Relaxed surfaces of Na11Zr24N36 (Cm)

Miller indices refer to the conventional cell with roughly a = 11.4 Å, b = 19.7 Å, c = 8.7 Å, beta = 102.6°. A slab's termination, or an adsorbate's site, needn't be the most stable one. Unless it was free, the lattice is the bulk crystal's, which may come from another functional.

A (001) slab (72 N, 22 Na and 48 Zr atoms), relaxed in r2SCAN with the first 47 atoms held:
142
Lattice="11.3491 0 0 -5.6746 9.8367 0 0 0 30.1475" pbc="T T F"
Zr 3.84 0 13.098
Zr 1.002 1.641 13.1
Zr 6.674 1.643 13.091
Zr -1.837 3.288 13.087
Zr 3.842 3.274 13.091
Zr 1.002 4.919 13.092
Zr 6.676 4.918 13.092
Zr 3.838 6.549 13.087
Zr -1.832 6.563 13.091
Zr -4.672 8.195 13.1
Zr 0.999 8.193 13.091
Zr 9.491 0 13.218
N 7.563 0 14.042
N -0.892 1.671 14.047
N 1.938 3.284 14.043
N 7.606 3.283 14.049
N -0.899 4.926 14.043
N 4.776 4.91 14.043
N -3.736 6.553 14.043
N 1.931 6.554 14.049
N 4.783 8.166 14.047
N 1.931 0 14.055
N 4.768 1.64 14.058
N -0.906 8.197 14.058
Na 3.254 0 16.111
Na 0.317 1.571 16.124
Na 6.19 1.554 16.1
Na 8.919 3.052 16.089
Na 3.254 3.299 16.099
Na 0.414 4.926 16.101
Na 6.089 4.91 16.101
Na -2.42 6.538 16.099
Na 3.244 6.784 16.089
Na 0.515 8.283 16.1
Na 5.991 8.266 16.124
N 1.336 0 17.817
N 4.181 1.635 17.824
N 1.348 3.283 17.814
N 7.026 3.262 17.819
N -1.487 4.923 17.817
N 4.188 4.914 17.817
N 1.351 6.574 17.819
N 7.022 6.554 17.814
N -1.494 8.201 17.824
N 6.989 0 17.89
N 9.87 1.661 17.882
N 4.195 8.175 17.882
Na 5.723 0 7.616
Na 2.818 1.614 7.628
Na 8.61 1.594 7.641
Na 0.046 3.207 7.634
Na 5.719 3.277 7.596
Na -2.795 4.914 7.608
Na 2.879 4.923 7.608
Na 0.044 6.56 7.596
Na 5.72 6.63 7.634
Na -2.857 8.223 7.628
Na 2.935 8.243 7.641
N 3.815 0 9.18
N 6.664 1.638 9.201
N 1 1.666 9.239
N -1.845 3.268 9.188
N 3.826 3.279 9.191
N 0.988 4.921 9.194
N 6.663 4.915 9.194
N -1.849 6.557 9.191
N 3.829 6.569 9.188
N -4.674 8.17 9.239
N 0.989 8.199 9.201
N 9.467 0 9.253
Zr 1.91 0 10.215
Zr -0.893 1.616 10.235
Zr 4.765 1.64 10.234
Zr 1.936 3.282 10.25
Zr 7.61 3.271 10.236
Zr -0.898 4.913 10.231
Zr 4.776 4.924 10.231
Zr -3.738 6.554 10.25
Zr 1.936 6.566 10.236
Zr -0.91 8.196 10.234
Zr 4.781 8.221 10.235
Zr 7.609 0 10.274
N 0.049 0 11.607
N 5.695 0 11.605
N 2.888 1.645 11.61
N 8.542 1.647 11.625
N 0.043 3.289 11.608
N 5.713 3.279 11.597
N -2.789 4.909 11.603
N 2.885 4.928 11.603
N 5.717 6.547 11.608
N 0.039 6.558 11.597
N -2.786 8.192 11.61
N 2.867 8.19 11.625
Zr 2.284 1.643 18.85
Zr 5.13 3.271 18.849
Zr 2.298 4.926 18.842
Zr 7.973 4.91 18.842
Zr -0.544 6.566 18.849
Zr -3.391 8.194 18.85
Zr 5.118 0 18.88
Zr 10.787 0 18.857
Zr 7.973 1.625 18.862
Zr -0.542 3.288 18.867
Zr 5.133 6.548 18.867
Zr 2.298 8.211 18.862
N 3.226 0 20.187
N 8.913 0 20.191
N 0.41 1.644 20.19
N 6.066 1.647 20.196
N 3.236 3.28 20.175
N 8.91 3.289 20.189
N 0.405 4.927 20.181
N 6.079 4.91 20.181
N 3.236 6.547 20.189
N -2.439 6.557 20.175
N 0.392 8.19 20.196
N 6.084 8.193 20.19
Zr 1.346 0 21.743
Zr 1.348 3.279 21.743
Zr 7.022 3.278 21.743
Zr -1.491 4.919 21.744
Zr 4.184 4.918 21.744
Zr 1.348 6.559 21.743
Zr 7.023 6.558 21.743
Zr 7.021 0 21.766
Zr 4.185 1.64 21.751
Zr 9.86 1.64 21.76
Zr -1.49 8.196 21.751
Zr 4.186 8.196 21.76
N 5.125 0 22.532
N 10.806 0 22.531
N 2.291 1.64 22.528
N 7.967 1.642 22.533
N -0.543 3.283 22.526
N 5.129 3.28 22.529
N 2.292 4.918 22.527
N 7.967 4.919 22.527
N -0.545 6.556 22.529
N 5.132 6.554 22.526
N -3.384 8.196 22.528
N 2.292 8.195 22.533

A (20-1) slab (72 N, 22 Na and 48 Zr atoms), relaxed in r2SCAN with the first 53 atoms held:
142
Lattice="13.4444 0 0 -0.9498 13.4108 0 0 0 25.1266" pbc="T T F"
Zr 10.17 1.289 10.702
Zr 7.77 3.517 10.705
Zr 2.959 7.999 10.705
Zr 0.567 10.236 10.702
Zr 11.619 12.471 10.706
Zr 5.443 5.842 10.77
N 7.803 1.172 11.093
N 5.428 3.409 11.117
N 3.017 5.655 11.117
N 0.617 7.866 11.093
N 11.67 10.113 11.09
N 9.263 12.356 11.09
Zr 5.474 1.08 11.487
Zr 3.105 3.333 11.509
Zr 0.69 5.536 11.487
Zr 11.745 7.783 11.492
Zr 9.327 10.011 11.51
Zr 6.934 12.265 11.492
N 3.422 1.273 12.035
N 1.029 3.503 12.035
N 12.071 5.735 12.026
N 9.728 8.004 12.041
N 7.297 10.27 12.041
N 4.868 12.446 12.026
Na 0.911 0.977 12.307
Na 11.934 3.218 12.302
Na 9.375 5.585 12.308
Na 4.908 9.746 12.308
Na 2.366 12.131 12.302
N 10.318 1.462 12.818
N 7.928 3.693 12.827
N 3.124 8.169 12.827
N 0.729 10.395 12.818
N 11.777 12.641 12.829
N 5.512 5.916 12.865
Zr 8.292 1.685 13.364
Zr 5.895 3.916 13.366
Zr 3.49 6.157 13.366
Zr 1.095 8.39 13.364
Zr 12.147 10.63 13.367
Zr 9.745 12.868 13.367
N 5.93 1.554 13.757
N 3.533 3.792 13.775
N 1.132 6.025 13.757
N 12.195 8.26 13.759
N 9.795 10.513 13.758
N 7.378 12.748 13.759
Zr 12.242 5.939 14.14
Zr 5.059 12.631 14.14
Zr 3.607 1.463 14.157
Zr 1.204 3.701 14.157
Zr 9.854 8.201 14.151
Zr 7.485 10.409 14.151
N 0.556 0.597 7.716
N 11.599 2.822 7.708
N 9.191 5.04 7.677
N 6.81 7.309 7.743
N 4.378 9.524 7.677
N 1.996 11.77 7.708
Zr 12.06 0.912 8.11
Zr 9.659 3.136 8.1
Zr 7.267 5.39 8.109
Zr 4.863 7.63 8.109
Zr 2.445 9.856 8.1
Zr 0.058 12.094 8.11
N 9.621 0.708 8.559
N 7.225 2.944 8.569
N 4.843 5.198 8.574
N 2.427 7.415 8.569
N 0.026 9.647 8.559
N 11.073 11.885 8.565
Zr 7.444 0.78 8.995
Zr 5.067 3.051 9.017
Zr 2.685 5.27 9.017
Zr 0.252 7.48 8.995
Zr 11.293 9.717 9.003
Zr 8.895 11.951 9.003
Na 2.855 0.666 9.194
Na 0.463 2.895 9.194
Na 11.478 5.121 9.231
Na 4.297 11.811 9.231
N 5.337 0.937 9.414
N 2.961 3.178 9.434
N 0.557 5.39 9.414
Na 9.042 7.369 9.358
N 11.592 7.626 9.412
Na 6.712 9.54 9.358
N 9.191 9.865 9.426
N 6.788 12.102 9.412
N 12.196 1.065 10.209
N 9.794 3.288 10.198
N 7.423 5.514 10.202
N 4.976 7.794 10.202
N 2.588 10.002 10.198
N 0.201 12.241 10.209
N 1.545 1.658 14.714
N 12.592 3.899 14.675
Na 7.658 5.954 14.74
N 10.182 6.14 14.666
Na 5.398 8.059 14.74
N 7.834 8.408 14.727
N 5.406 10.591 14.666
N 3 12.836 14.675
Na 10.147 3.547 14.908
Na 2.822 10.373 14.908
Na 12.513 1.29 15.128
Na 0.403 12.572 15.128
N 8.417 1.845 15.523
N 6.046 4.083 15.544
N 3.645 6.319 15.544
N 1.246 8.526 15.523
N 12.275 10.744 15.486
N 9.85 13.003 15.486
Zr 6.299 1.957 15.832
Zr 3.904 4.19 15.844
Zr 1.507 6.422 15.832
Zr 12.567 8.672 15.839
Zr 7.762 13.148 15.839
Zr 10.194 10.942 15.866
N 4.136 2.03 16.309
N 1.733 4.269 16.309
N 12.765 6.483 16.317
N 10.378 8.723 16.346
N 7.968 10.968 16.346
N 5.565 13.191 16.317
Zr 1.704 1.829 16.82
Zr 12.753 4.116 16.763
Zr 10.33 6.303 16.75
Zr 7.97 8.554 16.782
Zr 5.557 10.749 16.75
Zr 3.205 13.012 16.763
Na 8.328 4.124 17.19
N 10.749 4.334 17.235
N 8.347 6.563 17.191
Na 3.525 8.598 17.19
N 5.957 8.789 17.191
N 3.564 11.028 17.235
N 13.22 2.228 17.318
Na 5.945 6.381 17.282
N 1.288 13.344 17.318
Na 11.001 1.941 17.845
Na 1.159 11.11 17.845
